Relaxed structures: I4/mmm In(001) on Fd-3m LaRh2(100)

5 cells of In(001) on 2 of LaRh2(100), with [2-10] along [001]; the film is strained by +3.2% and +3.2% in the plane and −5.4% along its normal. The learned potential PET-MAD placed the film on the substrate, for up to three pairs of terminations. DFT then relaxed up to 6 Å on each side of the interface, with the rest of the substrate held and the rest of the film rigid, and the same atoms of each slab alone.

The interface (In25La14Rh28), relaxed in r2SCAN+rVV10:
67
Lattice="5.3938 5.3938 0 -5.3938 5.3938 0 0 0 35.84" pbc="T T F"
Rh -2.634 6.378 6.529
Rh 2.76 6.378 6.529
La -0.031 0.094 6.821
La -0.031 5.488 6.821
Rh 1.351 2.643 8.06
Rh -1.355 2.663 8.081
Rh 1.351 8.037 8.06
Rh -1.355 8.057 8.081
La -2.712 5.227 8.957
La 2.682 5.227 8.957
Rh -0.004 1.339 9.886
Rh 0.004 4.075 9.87
Rh -0.004 6.732 9.886
Rh 0.004 9.469 9.87
La -2.701 7.997 10.858
La 2.693 7.997 10.858
Rh -4.045 5.394 11.825
Rh -1.349 5.394 11.825
Rh 1.349 5.394 11.825
Rh 4.045 5.394 11.825
La 0 2.697 12.779
La 0 8.091 12.779
Rh -2.697 4.045 13.732
Rh 2.697 4.045 13.732
Rh -2.697 6.742 13.732
Rh 2.697 6.742 13.732
La -0.023 5.385 14.665
La 5.377 5.386 14.672
Rh -1.331 2.691 15.649
Rh 1.346 2.705 15.633
Rh 1.334 8.073 15.62
Rh -1.335 8.078 15.665
La -2.707 5.414 16.503
La 2.66 5.363 16.503
Rh 0.067 1.321 17.54
Rh 0.036 4.008 17.611
Rh 0.033 6.715 17.573
Rh 0.05 9.401 17.585
La -2.673 2.72 18.273
La -2.72 8.055 18.39
In 4.149 5.363 19.551
In -1.25 5.366 19.674
Rh 1.474 5.383 19.688
Rh -3.992 5.465 19.872
In 0.147 8.09 20.098
In 0.102 2.679 20.179
In 2.647 7.166 21.543
In -2.788 6.742 21.923
In 2.189 4.209 22.102
In 0.179 10.396 22.356
In -1.114 3.845 22.84
In -0.01 7.072 22.997
In -0.029 1.639 24.957
In 1.05 4.876 24.957
In -2.186 5.955 24.957
In 2.129 8.112 24.957
In -1.108 9.191 24.957
In 2.128 2.712 27.192
In -1.108 3.791 27.192
In -4.345 4.869 27.192
In 3.207 5.948 27.192
In -0.03 7.027 27.192
In -0.03 1.636 29.448
In 1.049 4.872 29.448
In -2.187 5.951 29.448
In 2.128 8.109 29.448
In -1.109 9.187 29.448

The strained slab of I4/mmm In(001) alone (In25), relaxed in r2SCAN+rVV10:
25
Lattice="5.3938 5.3938 0 -5.3938 5.3938 0 0 0 22.4" pbc="T T F"
In -0.156 1.674 6.515
In 0.923 4.91 6.515
In -2.313 5.989 6.515
In 2.002 8.146 6.515
In -1.235 9.225 6.515
In 2.002 2.753 8.893
In -1.234 3.831 8.893
In -4.471 4.91 8.893
In 3.081 5.989 8.893
In -0.156 7.068 8.893
In -0.155 1.673 11.2
In 0.924 4.91 11.2
In -2.312 5.989 11.2
In 2.003 8.146 11.2
In -1.233 9.225 11.2
In 2.002 2.746 13.435
In -1.234 3.825 13.435
In -4.47 4.903 13.435
In 3.081 5.982 13.435
In -0.155 7.061 13.435
In -0.156 1.67 15.691
In 0.923 4.906 15.691
In -2.313 5.985 15.691
In 2.002 8.143 15.691
In -1.234 9.221 15.691

The interface (In25La14Rh28), relaxed in r2SCAN+rVV10:
67
Lattice="5.3938 5.3938 0 -5.3938 5.3938 0 0 0 38.4" pbc="T T F"
La -0.006 2.683 7.657
La -0.006 8.077 7.657
Rh -2.695 4.1 8.526
Rh 2.699 4.1 8.526
Rh -2.698 6.669 8.535
Rh 2.696 6.669 8.535
La -0.004 5.382 9.524
La -0.004 10.775 9.524
Rh -1.351 2.69 10.345
Rh 1.351 2.692 10.343
Rh -1.351 8.084 10.345
Rh 1.351 8.086 10.343
La -2.699 5.392 11.374
La 2.695 5.392 11.374
Rh 0.001 1.346 12.273
Rh 0.001 4.036 12.277
Rh 0.001 6.74 12.273
Rh 0.001 9.43 12.277
La -2.697 2.697 13.242
La 2.697 2.697 13.242
Rh -4.045 5.394 14.195
Rh -1.349 5.394 14.195
Rh 1.349 5.394 14.195
Rh 4.045 5.394 14.195
La 0.024 2.71 15.157
La -0.026 8.086 15.15
Rh -2.745 4.06 16.081
Rh 2.722 4.071 16.131
Rh -2.69 6.748 16.126
Rh 2.681 6.736 16.056
La -0.022 5.43 17.107
La 0.004 10.774 17.076
Rh -1.383 2.691 17.855
Rh 1.3 2.782 17.994
Rh 1.394 8.046 17.955
Rh -1.297 8.071 18.083
La 2.725 5.14 19.216
La -2.77 5.952 19.228
Rh -0.218 1.436 19.829
Rh -0.286 4.136 19.755
Rh 0.231 9.514 19.812
Rh 0.359 6.79 20.095
In -2.637 2.888 20.359
In -1.304 8.217 21.608
In 1.135 2.914 21.666
In 0.016 0.099 22.125
In -0.966 5.141 22.131
In 1.724 6.575 22.502
In -1.145 2.606 23.98
In -3.063 6.17 24.035
In 2.644 4.315 24.249
In 0.465 8.66 24.283
In 0.644 3.232 26.466
In -2.593 4.311 26.466
In 4.959 5.39 26.466
In 1.722 6.469 26.466
In -1.514 7.547 26.466
In -1.515 2.147 28.701
In 2.8 4.305 28.701
In -0.436 5.384 28.701
In -3.672 6.462 28.701
In 0.643 8.62 28.701
In 0.643 3.229 30.957
In -2.594 4.308 30.957
In 4.958 5.387 30.957
In 1.721 6.465 30.957
In -1.515 7.544 30.957

The interface (In25La14Rh28), relaxed in r2SCAN+rVV10:
67
Lattice="5.3938 5.3938 0 -5.3938 5.3938 0 0 0 35.84" pbc="T T F"
Rh -2.697 4.061 6.567
Rh 2.697 4.061 6.567
Rh -2.696 6.709 6.572
Rh 2.698 6.709 6.572
La -0.008 5.398 6.949
La 5.386 5.398 6.949
Rh -1.293 2.695 8.279
Rh 1.292 2.694 8.276
Rh -1.293 8.089 8.279
Rh 1.292 8.088 8.276
La -2.702 5.391 9.165
La 2.692 5.391 9.165
Rh -0.003 1.316 10.145
Rh 0 4.071 10.149
Rh -0.003 6.71 10.145
Rh 0 9.465 10.149
La 2.695 2.696 11.07
La 2.695 8.09 11.07
Rh -4.045 5.394 12.081
Rh -1.349 5.394 12.081
Rh 1.349 5.394 12.081
Rh 4.045 5.394 12.081
La 0 2.697 13.035
La 0 8.091 13.035
Rh -2.703 4.036 13.984
Rh 2.711 4.04 13.994
Rh -2.704 6.744 13.988
Rh 2.708 6.739 14
La -5.371 5.387 14.861
La 0.031 5.398 14.896
Rh -1.338 2.726 15.913
Rh 1.328 2.727 15.9
Rh -1.337 8.054 15.923
Rh 1.334 8.055 15.91
La -2.688 5.372 16.683
La 2.784 5.391 16.692
Rh 0 1.335 17.774
Rh 0.004 9.433 17.788
Rh -0.002 4.044 17.889
Rh 0.027 6.723 17.887
La 2.599 2.679 18.511
La 2.67 8.072 18.558
In -4.467 5.392 19.927
In -1.466 5.396 19.988
In 1.535 5.383 19.987
In -0.147 8.057 20.316
In -0.064 2.78 20.452
In 3.214 6.963 22.106
In 3.204 3.89 22.169
In -3.676 6.783 22.589
In -0.204 5.674 22.817
In 1.089 9.099 22.8
In -0.114 0.46 24.928
In 0.965 3.696 24.928
In -2.271 4.775 24.928
In 2.044 6.932 24.928
In -1.192 8.011 24.928
In -1.193 2.611 27.163
In 3.122 4.768 27.163
In -0.114 5.847 27.163
In -3.351 6.926 27.163
In 0.964 9.083 27.163
In -0.115 0.456 29.419
In 0.964 3.693 29.419
In -2.272 4.771 29.419
In 2.043 6.929 29.419
In -1.194 8.008 29.419
